Relaxed structures: Pbam Bi2Al4O9(010) on F-43m GaP(110)

1 cell of Bi2Al4O9(010) on 2 of GaP(110), with [001] along [001]; the film is strained by −0.1% and −4.3% in the plane and +1.5% along its normal. The learned potential PET-MAD placed the film on the substrate, for up to three pairs of terminations. DFT then relaxed up to 6 Å on each side of the interface, with the rest of the substrate held and the rest of the film rigid, and the same atoms of each slab alone.

The strained slab of Pbam Bi2Al4O9(010) alone (20 Al, 10 Bi and 45 O atoms), relaxed in r2SCAN+rVV10:
75
Lattice="0 5.4344 0 -7.6854 0 0 0 0 35.84" pbc="T T F"
Bi -6.005 2.038 7.072
O -6.926 3.808 7.268
O -7.285 1.041 8.293
Al -6.731 4.856 8.635
O -4.799 2.208 8.831
O -4.955 4.914 8.936
Al -4.043 0.803 9.808
Al -4.036 3.564 9.803
O -7.548 4.388 10.108
O -2.826 4.889 10.147
O -2.92 2.175 10.298
Bi -6.825 2.223 11.037
Al -1.298 4.782 11.015
O -5.008 0.794 11.372
O -5.028 3.506 11.365
O -1.2 0.755 12.088
O -1.259 3.458 12.174
Bi -2.864 2.08 12.443
Al -5.248 4.871 12.485
O -6.87 4.845 13.116
O -6.831 2.141 13.21
Al -0.261 0.729 13.812
Al -0.26 3.528 13.812
O -4.104 4.836 13.811
O -1.38 2.127 14.378
O -1.331 4.847 14.516
Al -2.961 4.843 15.126
Bi -5.359 2.135 15.179
O -6.981 0.77 15.499
O -6.981 3.476 15.508
O -3.142 0.769 16.233
O -3.136 3.477 16.231
Bi -1.517 2.128 16.555
Al -6.804 4.845 16.608
O -5.173 4.845 17.218
O -5.224 2.127 17.356
Al -4.106 0.729 17.922
Al -4.103 3.528 17.923
O -0.263 4.848 17.922
O -2.986 2.13 18.49
O -3.035 4.846 18.628
Al -1.404 4.847 19.239
Bi -6.691 2.127 19.293
O -5.073 0.78 19.617
O -5.067 3.487 19.611
O -1.226 0.78 20.341
O -1.226 3.487 20.348
Bi -2.848 2.124 20.667
Al -5.246 4.846 20.72
O -6.877 4.844 21.331
O -6.827 2.13 21.47
Al -0.261 0.729 22.036
Al -0.26 3.528 22.036
O -4.104 4.836 22.036
O -1.38 2.127 22.603
O -1.34 4.843 22.728
Bi -5.337 2.078 23.392
Al -2.959 4.873 23.361
O -6.957 3.449 23.67
O -7.007 0.752 23.753
O -3.203 0.795 24.471
O -3.175 3.507 24.48
Bi -1.369 2.227 24.798
Al -6.907 4.778 24.826
O -5.282 2.182 25.534
O -0.657 4.378 25.728
O -5.383 4.892 25.693
Al -4.17 0.808 26.033
Al -4.172 3.568 26.038
O -3.252 4.918 26.897
O -3.441 2.212 27.038
Al -1.479 4.859 27.194
O -0.918 1.045 27.512
O -1.298 3.824 28.574
Bi -2.182 2.035 28.767
